Relaxed point defects in InGa15N16 (I-43m)

Each is one defect in a periodic cell, named by the atoms that it adds and removes. Nearby atoms may have rearranged, and its site needn't be the most stable one. Unless it was free, the lattice is the bulk crystal's, which may come from another functional.

Ga in place of one N atom (Ga61In4N63, charge +1, atomic moments summing to 0.7 μB), loosely relaxed in r2SCAN:
128
Lattice="-9.0568 -9.0568 0 -9.0568 0 -9.0568 0 -9.0568 -9.0568" pbc="T T T"
Ga -11.321 -11.31 -18.088
N -14.848 -14.84 -16.978
N -12.478 -12.475 -16.976
N -10.212 -10.208 -16.899
Ga -16.513 -16.51 -16.618
N -12.388 -14.821 -14.829
N -14.81 -12.38 -14.824
N -14.694 -16.996 -14.657
N -10.202 -12.468 -14.729
N -12.453 -10.203 -14.732
N -7.938 -10.232 -14.672
N -10.237 -7.923 -14.65
N -17.013 -14.582 -14.556
In -13.594 -13.595 -13.594
Ga -11.296 -11.302 -13.594
Ga -13.567 -9.067 -13.609
Ga -9.058 -9.045 -13.583
Ga -6.798 -11.327 -13.542
Ga -4.494 -9.077 -13.518
Ga -11.321 -6.784 -13.547
Ga -6.846 -6.796 -13.545
N -10.216 -14.696 -12.501
N -7.939 -12.458 -12.48
N -14.676 -10.226 -12.51
N -10.17 -10.184 -12.462
N -12.439 -7.942 -12.492
N -12.449 -16.969 -12.439
N -14.801 -14.806 -12.358
N -16.967 -12.417 -12.412
N -12.361 -12.377 -12.39
N -5.647 -10.199 -12.429
N -7.949 -7.938 -12.434
N -10.219 -5.62 -12.416
Ga -6.806 -13.524 -11.351
Ga -15.798 -9.107 -11.41
Ga -11.331 -9.067 -11.354
Ga -13.501 -6.807 -11.377
Ga -11.303 -13.579 -11.31
Ga -18.098 -11.311 -11.3
Ga -13.566 -11.314 -11.317
Ga -9.062 -11.34 -11.345
Ga -4.514 -11.285 -11.252
Ga -6.779 -9.055 -11.323
Ga -2.267 -9.036 -11.302
Ga -9.071 -6.764 -11.329
Ga -4.536 -6.809 -11.287
Ga -6.812 -4.534 -11.293
Ga -11.303 -4.492 -11.248
N -7.974 -14.643 -10.287
N -16.837 -10.275 -10.273
N -7.844 -10.281 -10.273
N -14.587 -8.004 -10.336
N -10.284 -7.842 -10.277
N -10.255 -16.858 -10.25
N -12.462 -14.703 -10.2
N -14.683 -12.482 -10.208
N -10.176 -12.453 -10.188
N -5.661 -12.466 -10.169
N -12.428 -10.197 -10.197
N -5.668 -7.932 -10.165
N -12.476 -5.651 -10.172
N -7.937 -5.664 -10.169
N -3.382 -10.156 -10.144
N -10.165 -3.368 -10.142
Ga -13.575 -13.59 -9.059
Ga -9.073 -13.583 -9.053
Ga -4.546 -13.594 -9.056
Ga -15.796 -11.377 -9.073
Ga -11.336 -11.353 -9.063
Ga -13.557 -9.086 -9.08
In -9.06 -9.055 -9.052
In -18.006 -8.991 -9.082
Ga -11.338 -6.782 -9.057
Ga -11.349 -15.801 -9.042
Ga -6.789 -11.334 -9.044
Ga -4.532 -9.039 -9.036
Ga -6.769 -6.764 -9.04
Ga -9.048 -4.529 -9.045
N -14.617 -10.279 -7.959
N -10.249 -14.639 -7.921
N -12.456 -12.47 -7.929
N -7.959 -12.45 -7.934
N -5.673 -10.17 -7.933
N -12.451 -7.959 -7.946
N -3.388 -7.92 -7.925
N -10.175 -5.673 -7.938
N -5.64 -5.64 -7.912
N -7.922 -3.389 -7.935
N -10.283 -10.282 -7.839
N -7.838 -7.837 -7.834
Ga -6.882 -13.566 -6.78
Ga -11.332 -13.536 -6.782
Ga -13.519 -11.351 -6.791
Ga -9.077 -11.337 -6.76
Ga -4.544 -11.296 -6.817
Ga -11.338 -9.073 -6.767
Ga -6.773 -9.044 -6.764
Ga -2.278 -9.036 -6.765
Ga -13.57 -6.868 -6.813
Ga -9.046 -6.772 -6.768
Ga -4.519 -6.801 -6.802
Ga -11.302 -4.548 -6.821
Ga -6.804 -4.519 -6.807
Ga -9.056 -2.294 -6.777
Ga -0.201 -6.582 -6.581
Ga -6.578 -0.307 -6.638
N -7.94 -10.177 -5.665
N -10.178 -7.941 -5.668
N -3.313 -5.727 -5.725
N -5.736 -3.302 -5.732
N -10.212 -12.431 -5.609
N -12.458 -10.19 -5.62
N -5.641 -7.915 -5.642
N -7.913 -5.644 -5.645
Ga -11.294 -11.271 -4.474
Ga -6.817 -11.311 -4.544
Ga -9.056 -9.056 -4.528
Ga -11.309 -6.82 -4.548
Ga -6.806 -6.81 -4.523
Ga -9.065 -4.524 -4.549
In -4.513 -4.503 -4.504
Ga -0.038 -4.44 -4.423
N -10.164 -10.152 -3.355
N -7.93 -7.938 -3.393
N -5.736 -5.737 -3.3
N -3.309 -3.287 -3.267
Ga -9.092 -6.759 -2.338
Ga -6.655 -6.727 -0.489

Ga in place of one N atom (Ga61In4N63, charge -1, atomic moments summing to 0.8 μB), loosely relaxed in r2SCAN:
128
Lattice="-9.0568 -9.0568 0 -9.0568 0 -9.0568 0 -9.0568 -9.0568" pbc="T T T"
Ga -11.329 -11.329 -18.107
N -12.442 -12.442 -16.986
N -16.908 -16.908 -16.907
Ga -14.689 -14.691 -16.854
N -10.273 -10.273 -16.893
Ga -9.063 -11.345 -15.828
Ga -11.345 -9.063 -15.828
N -12.245 -14.833 -14.719
N -10.195 -12.467 -14.717
N -14.833 -12.248 -14.721
N -12.467 -10.194 -14.717
N -7.939 -10.177 -14.735
N -10.178 -7.94 -14.735
N -14.699 -17.071 -14.616
N -17.071 -14.7 -14.617
In -13.608 -13.609 -13.67
Ga -9.066 -13.582 -13.592
Ga -11.311 -11.311 -13.592
Ga -6.819 -11.294 -13.599
Ga -13.583 -9.066 -13.592
Ga -9.059 -9.059 -13.597
Ga -11.294 -6.819 -13.6
Ga -6.817 -6.817 -13.596
N -10.183 -14.695 -12.453
N -7.929 -12.458 -12.488
N -14.695 -10.183 -12.454
N -10.183 -10.182 -12.465
N -5.659 -10.204 -12.462
N -12.459 -7.928 -12.488
N -10.203 -5.659 -12.463
N -12.455 -16.991 -12.444
N -14.803 -14.803 -12.38
N -16.991 -12.455 -12.445
N -12.386 -12.386 -12.392
N -7.945 -7.945 -12.45
Ga -9.085 -15.826 -11.359
Ga -9.058 -11.344 -11.354
Ga -15.825 -9.085 -11.359
Ga -11.344 -9.057 -11.354
Ga -6.781 -9.066 -11.351
Ga -9.067 -6.78 -11.351
Ga -11.31 -13.574 -11.314
Ga -6.824 -13.578 -11.315
Ga -13.574 -11.309 -11.313
Ga -4.517 -11.265 -11.327
Ga -2.282 -9.055 -11.324
Ga -13.579 -6.823 -11.314
Ga -4.54 -6.811 -11.309
Ga -11.264 -4.517 -11.328
Ga -6.811 -4.539 -11.309
Ga -9.054 -2.282 -11.325
N -10.277 -16.894 -10.271
N -5.661 -12.393 -10.28
N -16.894 -10.278 -10.272
N -7.846 -10.276 -10.288
N -10.276 -7.846 -10.287
N -12.392 -5.661 -10.281
N -12.469 -14.705 -10.198
N -8.005 -14.698 -10.249
N -14.705 -12.469 -10.198
N -10.19 -12.444 -10.19
N -12.445 -10.189 -10.19
N -3.388 -10.173 -10.172
N -14.699 -8.004 -10.248
N -5.67 -7.938 -10.182
N -7.938 -5.67 -10.182
N -10.173 -3.388 -10.172
Ga -11.342 -15.82 -9.063
Ga -9.055 -13.569 -9.058
Ga -6.781 -11.35 -9.064
Ga -15.82 -11.342 -9.064
Ga -11.344 -11.343 -9.059
Ga -13.57 -9.054 -9.057
In -9.067 -9.067 -9.064
Ga -4.536 -9.056 -9.059
Ga -11.351 -6.781 -9.064
Ga -6.776 -6.775 -9.053
Ga -9.057 -4.536 -9.059
Ga -4.529 -4.529 -9.06
In -9.064 -0.008 -9.055
N -10.174 -14.716 -7.942
N -12.468 -12.467 -7.919
N -8.033 -12.349 -7.941
N -14.716 -10.174 -7.942
N -5.674 -10.173 -7.946
N -12.348 -8.032 -7.94
N -3.393 -7.937 -7.943
N -10.173 -5.674 -7.946
N -5.65 -5.649 -7.921
N -7.937 -3.392 -7.943
N -10.283 -10.283 -7.845
N -7.844 -7.844 -7.84
Ga -9.04 -15.812 -6.772
Ga -11.294 -13.587 -6.816
Ga -13.588 -11.294 -6.815
Ga -9.102 -11.302 -6.753
Ga -4.555 -11.305 -6.82
Ga -11.303 -9.102 -6.753
Ga -6.778 -9.058 -6.77
Ga -15.812 -9.039 -6.772
Ga -9.058 -6.778 -6.77
Ga -4.524 -6.817 -6.816
Ga -11.305 -4.554 -6.819
Ga -6.818 -4.523 -6.816
Ga -6.994 -13.407 -6.663
Ga -13.404 -6.991 -6.661
N -3.308 -5.747 -5.752
N -5.747 -3.309 -5.751
N -10.207 -12.457 -5.633
N -12.457 -10.207 -5.632
N -7.953 -10.16 -5.649
N -10.16 -7.953 -5.649
N -5.652 -7.922 -5.648
N -7.922 -5.651 -5.648
Ga -11.297 -11.297 -4.512
Ga -6.836 -11.247 -4.477
Ga -9.054 -9.055 -4.512
Ga -11.246 -6.837 -4.475
Ga -6.817 -6.817 -4.519
In -4.525 -4.526 -4.527
Ga -0.041 -4.517 -4.484
Ga -4.516 -0.041 -4.483
N -10.175 -10.175 -3.377
N -7.94 -7.94 -3.383
N -5.748 -5.747 -3.31
N -3.303 -3.303 -3.308
Ga -6.845 -6.842 -0.183
Ga -4.438 -4.44 -0.205

In in place of one N atom (Ga60In5N63, charge +2, atomic moments summing to 1.5 μB), loosely relaxed in r2SCAN:
128
Lattice="-9.0568 -9.0568 0 -9.0568 0 -9.0568 0 -9.0568 -9.0568" pbc="T T T"
Ga -11.326 -11.327 -18.09
N -14.779 -14.78 -16.996
N -12.469 -12.47 -16.971
N -10.238 -10.238 -16.88
In -16.506 -16.503 -16.593
N -12.377 -14.813 -14.818
N -14.812 -12.378 -14.817
N -14.672 -17 -14.664
N -16.999 -14.676 -14.667
N -10.209 -12.471 -14.716
N -12.471 -10.21 -14.717
N -7.953 -10.262 -14.639
N -10.262 -7.954 -14.638
In -13.591 -13.592 -13.592
Ga -11.306 -11.306 -13.585
Ga -9.06 -9.061 -13.563
Ga -6.796 -11.345 -13.52
Ga -11.344 -6.797 -13.519
Ga -6.825 -6.826 -13.529
N -10.217 -14.694 -12.491
N -7.951 -12.454 -12.477
N -14.694 -10.218 -12.491
N -10.183 -10.184 -12.454
N -12.452 -7.952 -12.477
N -12.446 -16.966 -12.441
N -14.807 -14.807 -12.367
N -16.965 -12.448 -12.442
N -12.373 -12.374 -12.381
N -5.634 -10.2 -12.438
N -7.946 -7.947 -12.433
N -10.199 -5.635 -12.438
Ga -6.805 -13.493 -11.368
Ga -13.492 -6.807 -11.369
Ga -11.328 -18.093 -11.318
Ga -11.311 -13.576 -11.31
Ga -18.092 -11.328 -11.318
Ga -13.576 -11.311 -11.31
Ga -9.07 -11.335 -11.341
Ga -4.496 -11.282 -11.266
Ga -11.334 -9.071 -11.341
Ga -6.77 -9.064 -11.324
Ga -9.063 -6.771 -11.323
Ga -4.54 -6.812 -11.292
Ga -11.281 -4.497 -11.265
Ga -6.812 -4.54 -11.291
N -10.266 -16.853 -10.26
N -7.981 -14.608 -10.301
N -16.852 -10.266 -10.26
N -7.842 -10.282 -10.278
N -14.607 -7.981 -10.301
N -10.28 -7.844 -10.277
N -12.476 -14.699 -10.205
N -14.698 -12.476 -10.205
N -5.644 -12.457 -10.184
N -10.189 -12.444 -10.188
N -12.443 -10.19 -10.188
N -5.666 -7.935 -10.168
N -7.935 -5.667 -10.168
N -12.456 -5.645 -10.184
N -3.37 -10.158 -10.148
N -10.157 -3.371 -10.148
Ga -9.076 -13.555 -9.065
Ga -11.341 -11.342 -9.063
Ga -6.776 -11.326 -9.058
Ga -13.555 -9.077 -9.065
In -9.054 -9.056 -9.052
Ga -11.325 -6.777 -9.058
Ga -2.318 -6.751 -9.063
Ga -4.532 -4.532 -9.062
Ga -6.75 -2.318 -9.063
Ga -4.531 -9.045 -9.043
Ga -6.767 -6.767 -9.038
Ga -9.044 -4.531 -9.043
N -10.27 -14.63 -7.949
N -12.464 -12.465 -7.938
N -7.955 -12.437 -7.946
N -14.629 -10.27 -7.948
N -5.669 -10.171 -7.934
N -12.436 -7.956 -7.946
N -3.388 -7.926 -7.927
N -10.17 -5.67 -7.934
N -5.64 -5.641 -7.909
N -7.925 -3.389 -7.927
N -10.28 -10.28 -7.839
N -7.836 -7.836 -7.832
Ga -11.353 -13.515 -6.791
Ga -6.85 -13.53 -6.816
Ga -13.514 -11.354 -6.791
Ga -9.071 -11.329 -6.764
Ga -4.545 -11.297 -6.817
Ga -11.328 -9.072 -6.764
Ga -2.309 -9.064 -6.764
Ga -6.77 -9.042 -6.764
Ga -13.529 -6.852 -6.816
Ga -9.041 -6.77 -6.765
Ga -4.521 -6.805 -6.803
Ga -11.297 -4.546 -6.817
Ga -6.804 -4.522 -6.803
Ga -9.063 -2.309 -6.764
Ga -0.389 -6.552 -6.549
Ga -6.55 -0.385 -6.549
N -7.938 -10.174 -5.665
N -10.173 -7.938 -5.665
N -3.299 -5.735 -5.729
N -5.733 -3.301 -5.728
N -10.197 -12.449 -5.624
N -12.447 -10.199 -5.624
N -5.641 -7.912 -5.638
N -7.911 -5.642 -5.638
Ga -11.28 -11.281 -4.483
Ga -6.816 -11.302 -4.544
Ga -9.052 -9.052 -4.527
Ga -4.527 -9.072 -4.544
Ga -11.301 -6.817 -4.544
Ga -6.807 -6.807 -4.519
Ga -9.071 -4.527 -4.544
In -4.509 -4.511 -4.505
Ga -0.021 -4.473 -4.462
Ga -4.471 -0.022 -4.461
N -10.157 -10.158 -3.359
N -7.931 -7.931 -3.385
N -5.735 -5.736 -3.288
N -3.294 -3.295 -3.278
Ga -6.752 -9.089 -2.335
Ga -9.088 -6.753 -2.335
Ga -6.58 -6.582 -0.544
In -9.046 -9.047 -0.041
Ga -4.505 -4.507 -0.014

In in place of one N atom (Ga60In5N63, charge +4), loosely relaxed in r2SCAN:
128
Lattice="-9.0568 -9.0568 0 -9.0568 0 -9.0568 0 -9.0568 -9.0568" pbc="T T T"
In -18.076 -18.077 -18.076
Ga -11.317 -11.317 -18.106
N -14.765 -14.766 -16.993
N -12.458 -12.459 -16.966
N -10.243 -10.243 -16.873
In -16.325 -16.324 -16.314
N -14.768 -16.997 -14.767
N -16.997 -14.77 -14.768
N -12.37 -14.809 -14.807
N -14.808 -12.372 -14.806
N -10.209 -12.476 -14.704
N -12.475 -10.21 -14.705
N -7.97 -10.242 -14.655
N -10.243 -7.971 -14.655
In -13.58 -13.582 -13.584
Ga -11.309 -11.31 -13.581
Ga -6.808 -11.364 -13.504
Ga -9.071 -9.071 -13.54
Ga -11.365 -6.809 -13.502
Ga -6.831 -6.833 -13.464
N -12.458 -16.969 -12.457
N -10.21 -14.705 -12.476
N -16.969 -12.459 -12.457
N -7.958 -12.467 -12.466
N -14.704 -10.211 -12.476
N -5.648 -10.192 -12.456
N -12.466 -7.96 -12.466
N -10.191 -5.649 -12.455
N -14.806 -14.806 -12.373
N -12.37 -12.372 -12.371
N -10.187 -10.188 -12.45
N -7.955 -7.956 -12.426
Ga -6.806 -13.506 -11.363
Ga -13.505 -6.808 -11.364
Ga -11.316 -18.106 -11.316
Ga -11.31 -13.582 -11.311
Ga -18.105 -11.317 -11.316
Ga -13.581 -11.311 -11.311
Ga -9.075 -11.337 -11.337
Ga -4.494 -11.283 -11.282
Ga -11.336 -9.076 -11.337
Ga -6.769 -9.066 -11.31
Ga -9.066 -6.77 -11.31
Ga -4.54 -6.818 -11.289
Ga -11.283 -4.494 -11.282
Ga -6.818 -4.54 -11.289
N -7.845 -10.284 -10.283
N -10.283 -7.847 -10.282
N -10.242 -16.874 -10.242
N -12.475 -14.706 -10.211
N -7.971 -14.655 -10.243
N -14.705 -12.477 -10.211
N -10.188 -12.45 -10.189
N -5.648 -12.456 -10.19
N -16.872 -10.243 -10.242
N -12.449 -10.19 -10.19
N -3.377 -10.161 -10.16
N -14.653 -7.973 -10.245
N -5.666 -7.935 -10.171
N -7.934 -5.667 -10.171
N -12.455 -5.649 -10.191
N -10.161 -3.377 -10.16
Ga -9.073 -13.541 -9.072
Ga -11.336 -11.337 -9.077
Ga -6.77 -11.312 -9.065
Ga -13.54 -9.074 -9.073
In -9.05 -9.052 -9.053
Ga -11.311 -6.771 -9.065
Ga -2.327 -6.772 -9.084
Ga -4.541 -4.542 -9.076
Ga -6.77 -2.329 -9.084
Ga -4.532 -9.049 -9.049
Ga -6.769 -6.769 -9.038
Ga -9.049 -4.532 -9.049
N -10.244 -14.655 -7.973
N -12.466 -12.467 -7.962
N -7.956 -12.428 -7.955
N -14.653 -10.246 -7.973
N -12.427 -7.958 -7.956
N -5.667 -10.171 -7.935
N -3.386 -7.931 -7.931
N -10.171 -5.667 -7.935
N -5.639 -5.64 -7.912
N -7.93 -3.386 -7.931
N -10.281 -10.282 -7.848
N -7.835 -7.836 -7.834
Ga -11.366 -13.503 -6.812
Ga -6.831 -13.466 -6.832
Ga -13.503 -11.367 -6.813
Ga -9.065 -11.31 -6.771
Ga -4.541 -11.288 -6.817
Ga -11.31 -9.066 -6.771
Ga -2.329 -9.083 -6.771
Ga -6.769 -9.04 -6.769
Ga -13.465 -6.833 -6.832
Ga -9.039 -6.77 -6.769
Ga -4.527 -6.815 -6.815
Ga -11.287 -4.541 -6.817
Ga -6.814 -4.528 -6.814
Ga -9.083 -2.329 -6.77
Ga -0.534 -6.495 -6.497
Ga -6.499 -0.529 -6.503
N -7.935 -10.172 -5.666
N -10.171 -7.936 -5.666
N -3.284 -5.745 -5.744
N -5.743 -3.286 -5.744
N -10.193 -12.456 -5.65
N -12.455 -10.193 -5.65
N -5.64 -7.912 -5.64
N -7.911 -5.641 -5.64
Ga -11.282 -11.283 -4.493
Ga -6.818 -11.29 -4.539
Ga -4.542 -9.075 -4.542
Ga -9.049 -9.049 -4.532
Ga -11.288 -6.819 -4.539
Ga -6.813 -6.814 -4.527
Ga -9.074 -4.543 -4.542
In -4.515 -4.518 -4.521
Ga -0.041 -4.463 -4.463
Ga -4.462 -0.041 -4.464
N -10.16 -10.161 -3.376
N -7.93 -7.931 -3.387
N -5.74 -5.741 -3.29
N -3.3 -3.3 -3.299
Ga -6.77 -9.085 -2.329
Ga -9.083 -6.771 -2.329
Ga -6.507 -6.51 -0.52
Ga -4.465 -4.467 -0.038

In in place of one N atom (Ga60In5N63, charge -2), loosely relaxed in r2SCAN:
128
Lattice="-9.0568 -9.0568 0 -9.0568 0 -9.0568 0 -9.0568 -9.0568" pbc="T T T"
N -12.346 -12.345 -16.979
N -17.003 -17.003 -16.887
In -14.667 -14.673 -16.906
N -10.257 -10.257 -16.874
Ga -15.832 -18.104 -15.828
Ga -18.102 -15.83 -15.829
Ga -9.064 -11.34 -15.817
Ga -11.339 -9.062 -15.817
N -12.21 -14.838 -14.712
N -10.188 -12.466 -14.706
N -14.835 -12.211 -14.712
N -12.466 -10.186 -14.706
N -7.942 -10.189 -14.712
N -10.188 -7.941 -14.713
N -14.712 -17.101 -14.599
N -17.097 -14.71 -14.602
In -13.623 -13.625 -13.716
Ga -9.061 -13.579 -13.584
Ga -11.314 -11.313 -13.587
Ga -6.824 -11.301 -13.583
Ga -13.579 -9.061 -13.584
Ga -9.064 -9.064 -13.585
Ga -11.3 -6.824 -13.583
Ga -6.818 -6.818 -13.603
N -12.458 -16.988 -12.459
N -10.185 -14.691 -12.457
N -16.988 -12.458 -12.459
N -7.922 -12.47 -12.469
N -14.691 -10.185 -12.458
N -10.188 -10.187 -12.45
N -5.66 -10.2 -12.461
N -12.471 -7.92 -12.469
N -10.2 -5.66 -12.462
N -14.803 -14.803 -12.386
N -12.399 -12.399 -12.406
N -7.946 -7.945 -12.444
Ga -9.092 -15.826 -11.374
Ga -15.825 -9.092 -11.374
Ga -11.343 -18.103 -11.344
Ga -11.314 -13.573 -11.321
Ga -6.81 -13.596 -11.28
Ga -9.056 -11.35 -11.345
Ga -18.103 -11.343 -11.344
Ga -13.573 -11.315 -11.321
Ga -4.51 -11.251 -11.34
Ga -11.351 -9.055 -11.345
Ga -6.782 -9.069 -11.348
Ga -13.596 -6.808 -11.28
Ga -9.07 -6.782 -11.348
Ga -4.54 -6.809 -11.318
Ga -11.252 -4.51 -11.339
Ga -6.809 -4.54 -11.318
N -10.29 -16.891 -10.289
N -8.032 -14.719 -10.265
N -5.641 -12.363 -10.308
N -16.89 -10.29 -10.289
N -7.843 -10.279 -10.281
N -14.719 -8.032 -10.265
N -10.282 -7.841 -10.28
N -12.366 -5.639 -10.306
N -12.472 -14.706 -10.201
N -14.706 -12.472 -10.201
N -10.193 -12.453 -10.187
N -12.453 -10.193 -10.187
N -3.376 -10.158 -10.183
N -5.667 -7.936 -10.185
N -7.936 -5.667 -10.185
N -10.158 -3.375 -10.183
Ga -11.342 -15.821 -9.067
Ga -9.046 -13.587 -9.055
Ga -6.764 -11.365 -9.062
Ga -15.821 -11.343 -9.067
Ga -11.348 -11.348 -9.065
In -9.068 -9.067 -9.068
Ga -4.53 -9.054 -9.062
Ga -13.587 -9.047 -9.055
Ga -11.369 -6.762 -9.06
Ga -6.775 -6.774 -9.056
Ga -9.055 -4.53 -9.062
Ga -4.53 -4.53 -9.062
N -5.668 -10.166 -7.95
N -10.167 -5.668 -7.95
N -10.181 -14.723 -7.939
N -12.471 -12.471 -7.918
N -8.047 -12.337 -7.945
N -10.286 -10.286 -7.855
N -14.723 -10.182 -7.938
N -12.337 -8.049 -7.944
N -3.389 -7.936 -7.941
N -5.65 -5.649 -7.919
N -7.937 -3.389 -7.94
N -7.843 -7.842 -7.842
Ga -11.295 -13.593 -6.815
Ga -13.593 -11.296 -6.815
Ga -9.11 -11.297 -6.761
Ga -4.541 -11.303 -6.83
Ga -11.296 -9.111 -6.761
Ga -6.773 -9.058 -6.774
Ga -9.059 -6.773 -6.774
Ga -4.521 -6.817 -6.813
Ga -11.305 -4.542 -6.83
Ga -6.818 -4.521 -6.812
Ga -7.033 -13.373 -6.618
Ga -13.376 -7.04 -6.615
N -7.957 -10.157 -5.657
N -10.156 -7.958 -5.657
N -3.309 -5.747 -5.744
N -5.747 -3.31 -5.743
N -10.208 -12.456 -5.637
N -12.456 -10.209 -5.636
N -5.65 -7.92 -5.648
N -7.921 -5.65 -5.648
Ga -11.295 -11.295 -4.519
Ga -6.835 -11.231 -4.474
Ga -9.053 -9.054 -4.522
Ga -11.23 -6.836 -4.474
Ga -6.816 -6.816 -4.516
In -4.525 -4.527 -4.513
Ga -0.052 -4.521 -4.483
Ga -4.521 -0.054 -4.481
N -10.172 -10.172 -3.386
N -7.944 -7.944 -3.394
N -5.75 -5.749 -3.308
N -3.294 -3.293 -3.316
Ga -4.345 -4.339 -0.186
Ga -6.92 -6.921 -0.137
Ga -2.228 -2.228 -0.001
In -0.038 -0.038 -0.038

In in place of one N atom (Ga60In5N63, charge +3, atomic moments summing to 0.7 μB), loosely relaxed in r2SCAN:
128
Lattice="-9.0568 -9.0568 0 -9.0568 0 -9.0568 0 -9.0568 -9.0568" pbc="T T T"
In -18.071 -18.094 -18.077
Ga -11.324 -11.319 -18.095
N -14.782 -14.774 -17
N -12.465 -12.463 -16.964
N -10.245 -10.244 -16.871
In -16.359 -16.412 -16.508
N -12.377 -14.814 -14.811
N -14.811 -12.373 -14.81
N -14.766 -16.991 -14.746
N -17 -14.698 -14.685
N -10.208 -12.478 -14.709
N -12.471 -10.208 -14.71
N -7.957 -10.237 -14.672
N -10.238 -7.948 -14.668
In -13.591 -13.59 -13.586
Ga -11.307 -11.309 -13.585
Ga -9.064 -9.055 -13.564
Ga -6.806 -11.34 -13.526
Ga -11.335 -6.8 -13.535
Ga -6.845 -6.818 -13.501
N -12.462 -16.972 -12.455
N -10.209 -14.709 -12.475
N -7.958 -12.453 -12.477
N -14.698 -10.213 -12.479
N -10.179 -10.183 -12.463
N -12.445 -7.958 -12.483
N -14.808 -14.811 -12.371
N -16.971 -12.448 -12.442
N -12.368 -12.377 -12.379
N -5.65 -10.19 -12.449
N -7.956 -7.949 -12.428
N -10.201 -5.638 -12.443
Ga -6.819 -13.483 -11.367
Ga -13.475 -6.818 -11.377
Ga -11.325 -18.095 -11.312
Ga -11.31 -13.583 -11.308
Ga -18.098 -11.32 -11.312
Ga -13.575 -11.315 -11.311
Ga -9.075 -11.328 -11.339
Ga -4.502 -11.272 -11.275
Ga -11.326 -9.075 -11.344
Ga -6.777 -9.059 -11.316
Ga -9.07 -6.768 -11.318
Ga -4.545 -6.817 -11.291
Ga -11.282 -4.493 -11.275
Ga -6.818 -4.544 -11.294
N -7.847 -10.281 -10.277
N -14.63 -7.98 -10.265
N -10.283 -7.845 -10.277
N -10.242 -16.874 -10.229
N -12.475 -14.709 -10.212
N -7.974 -14.65 -10.247
N -14.695 -12.488 -10.216
N -5.653 -12.452 -10.184
N -10.185 -12.447 -10.193
N -16.861 -10.252 -10.241
N -12.437 -10.192 -10.195
N -5.67 -7.935 -10.167
N -7.938 -5.668 -10.169
N -12.46 -5.646 -10.184
N -3.377 -10.156 -10.15
N -10.162 -3.371 -10.15
Ga -9.083 -13.547 -9.056
Ga -11.338 -11.346 -9.065
Ga -6.78 -11.315 -9.052
Ga -13.538 -9.085 -9.068
Ga -11.317 -6.775 -9.058
Ga -2.325 -6.76 -9.067
Ga -4.531 -4.543 -9.068
Ga -6.753 -2.34 -9.083
In -9.055 -9.053 -9.047
Ga -4.536 -9.044 -9.041
Ga -6.77 -6.767 -9.037
Ga -9.049 -4.533 -9.046
N -10.282 -14.625 -7.962
N -14.605 -10.303 -7.981
N -12.459 -12.477 -7.947
N -7.961 -12.429 -7.944
N -5.671 -10.169 -7.93
N -12.432 -7.958 -7.949
N -3.392 -7.927 -7.924
N -10.171 -5.67 -7.932
N -5.642 -5.642 -7.909
N -7.927 -3.391 -7.929
N -10.284 -10.282 -7.84
N -7.836 -7.836 -7.829
Ga -11.358 -13.52 -6.788
Ga -6.859 -13.498 -6.807
Ga -13.5 -11.378 -6.796
Ga -9.077 -11.322 -6.758
Ga -4.546 -11.29 -6.813
Ga -11.323 -9.073 -6.762
Ga -2.318 -9.065 -6.764
Ga -6.772 -9.04 -6.76
Ga -13.498 -6.845 -6.824
Ga -9.04 -6.771 -6.763
Ga -4.528 -6.806 -6.802
Ga -11.293 -4.547 -6.815
Ga -6.807 -4.528 -6.805
Ga -9.074 -2.325 -6.769
Ga -0.387 -6.553 -6.603
Ga -6.534 -0.472 -6.605
N -7.94 -10.173 -5.661
N -10.174 -7.939 -5.663
N -3.306 -5.736 -5.725
N -5.74 -3.298 -5.729
N -10.203 -12.449 -5.625
N -12.462 -10.193 -5.631
N -5.643 -7.912 -5.632
N -7.91 -5.644 -5.634
Ga -11.287 -11.279 -4.482
Ga -6.821 -11.296 -4.536
Ga -9.053 -9.053 -4.525
Ga -4.533 -9.075 -4.542
Ga -11.297 -6.822 -4.538
Ga -6.812 -6.814 -4.515
Ga -9.075 -4.541 -4.54
In -4.522 -4.518 -4.5
Ga -0.029 -4.473 -4.462
Ga -4.494 -0.023 -4.477
N -10.163 -10.157 -3.36
N -7.932 -7.935 -3.38
N -5.745 -5.744 -3.263
N -3.306 -3.294 -3.282
Ga -6.764 -9.09 -2.327
Ga -9.085 -6.774 -2.32
Ga -6.46 -6.476 -0.585
Ga -4.477 -4.468 -0.028
